Relaxed crystal structures

Na3RhCl6 (P-31c), relaxed in r2SCAN:
{"group": "P-31c", "cell": {"a": 6.809, "c": 11.96}, "sites": [["Na", "2a", 0, 0, 0.25], ["Na", "4f", "1/3", "2/3", 0.5414], ["Rh", "2c", "1/3", "2/3", 0.25], ["Cl", "12i", 0.0576, 0.3802, 0.1343]]}

Na3RhF6 (P21/c), relaxed in r2SCAN:
{"group": "P2_1/n", "cell": {"a": 5.475, "b": 5.765, "c": 7.917, "beta": 90.74}, "sites": [["Rh", "2a", 0, 0, 0], ["Na", "2d", 0, 0, 0.5], ["Na", "4e", 0.5215, 0.9342, 0.2431], ["F", "4e", 0.1275, 0.0615, 0.2318], ["F", "4e", 0.7048, 0.1809, 0.0565], ["F", "4e", 0.1718, 0.2845, 0.9236]]}

Na3IrCl6 (P-31c), relaxed in r2SCAN:
{"group": "P-31c", "cell": {"a": 6.818, "c": 11.973}, "sites": [["Na", "2a", 0, 0, 0.25], ["Na", "4f", "1/3", "2/3", 0.5411], ["Ir", "2c", "1/3", "2/3", 0.25], ["Cl", "12i", 0.0571, 0.3801, 0.1343]]}

K3RhF6 (P21/c), relaxed in r2SCAN:
{"group": "P2_1/n", "cell": {"a": 6.063, "b": 6.331, "c": 8.68, "beta": 89.72}, "sites": [["Rh", "2a", 0, 0, 0], ["K", "2d", 0, 0, 0.5], ["K", "4e", 0.5172, 0.943, 0.2495], ["F", "4e", 0.0961, 0.0384, 0.2167], ["F", "4e", 0.7341, 0.1741, 0.0437], ["F", "4e", 0.1653, 0.2605, 0.9421]]}

Li3RhF6 (R3), relaxed in r2SCAN:
{"group": "R3", "cell": {"a": 5.015, "c": 13.745}, "sites": [["Rh", "3a", 0, 0, 0.002], ["Li", "3a", 0, 0, 0.5129], ["Li", "3a", 0, 0, 0.3118], ["Li", "3a", 0, 0, 0.7986], ["F", "9b", 0.0246, 0.347, 0.0797], ["F", "9b", 0.3157, 0.3117, 0.915]]}

Na3IrF6 (P21/c), relaxed in r2SCAN:
{"group": "P2_1/n", "cell": {"a": 5.509, "b": 5.788, "c": 7.945, "beta": 90.83}, "sites": [["Ir", "2a", 0, 0, 0], ["Na", "2d", 0, 0, 0.5], ["Na", "4e", 0.5214, 0.9343, 0.2433], ["F", "4e", 0.1309, 0.0652, 0.2338], ["F", "4e", 0.7011, 0.1812, 0.0584], ["F", "4e", 0.1742, 0.2875, 0.9236]]}

Rb3IrF6 (P21/c), relaxed in r2SCAN:
{"group": "P2_1/n", "cell": {"a": 6.35, "b": 6.57, "c": 9.104, "beta": 89.07}, "sites": [["Ir", "2a", 0, 0, 0], ["Rb", "2d", 0, 0, 0.5], ["Rb", "4e", 0.5147, 0.9487, 0.2514], ["F", "4e", 0.0823, 0.0275, 0.2123], ["F", "4e", 0.7423, 0.1732, 0.0389], ["F", "4e", 0.1649, 0.2553, 0.9508]]}

K3IrCl6 (P21/c), relaxed in r2SCAN:
{"group": "P2_1/n", "cell": {"a": 7.171, "b": 7.496, "c": 10.338, "beta": 88.9}, "sites": [["Ir", "2a", 0, 0, 0], ["K", "2d", 0, 0, 0.5], ["K", "4e", 0.5241, 0.9225, 0.2566], ["Cl", "4e", 0.0998, 0.0219, 0.2158], ["Cl", "4e", 0.7283, 0.1659, 0.0521], ["Cl", "4e", 0.158, 0.269, 0.9488]]}

K3IrCl6 (P-31c), relaxed in r2SCAN:
{"group": "P-31c", "cell": {"a": 7.552, "c": 12.693}, "sites": [["K", "2a", 0, 0, 0.25], ["K", "4f", "1/3", "2/3", 0.5532], ["Ir", "2c", "1/3", "2/3", 0.25], ["Cl", "12i", 0.0798, 0.4082, 0.142]]}

Cs3IrF6 (C2/m), relaxed in r2SCAN:
{"group": "C2/m", "cell": {"a": 11.382, "b": 6.502, "c": 6.986, "beta": 123.42}, "sites": [["Cs", "2a", 0, 0, 0], ["Cs", "4i", 0.2377, 0, 0.732], ["Ir", "2d", 0, 0.5, 0.5], ["F", "4i", 0.2985, 0, 0.2256], ["F", "8j", 0.0431, 0.2823, 0.3411]]}

Cs3IrF6 (P-1), relaxed in r2SCAN:
{"group": "P-1", "cell": {"a": 6.587, "b": 6.682, "c": 11.333, "alpha": 88.83, "beta": 75.56, "gamma": 60.96}, "sites": [["Cs", "2i", 0.1924, 0.407, 0.1506], ["Cs", "2i", 0.2882, 0.8444, 0.5938], ["Cs", "2i", 0.4819, 0.7832, 0.2107], ["Ir", "1a", 0, 0, 0], ["Ir", "1g", 0, 0.5, 0.5], ["F", "2i", 0.0137, 0.9031, 0.1693], ["F", "2i", 0.1906, 0.6662, 0.9233], ["F", "2i", 0.1981, 0.1871, 0.3978], ["F", "2i", 0.2208, 0.6011, 0.3919], ["F", "2i", 0.2249, 0.3875, 0.6099], ["F", "2i", 0.3159, 0.9956, 0.9725]]}

Li3IrF6 (R3), relaxed in r2SCAN:
{"group": "R3", "cell": {"a": 5.048, "c": 13.772}, "sites": [["Ir", "3a", 0, 0, 0.002], ["Li", "3a", 0, 0, 0.5122], ["Li", "3a", 0, 0, 0.3109], ["Li", "3a", 0, 0, 0.7981], ["F", "9b", 0.0239, 0.3507, 0.0803], ["F", "9b", 0.3206, 0.3163, 0.9147]]}
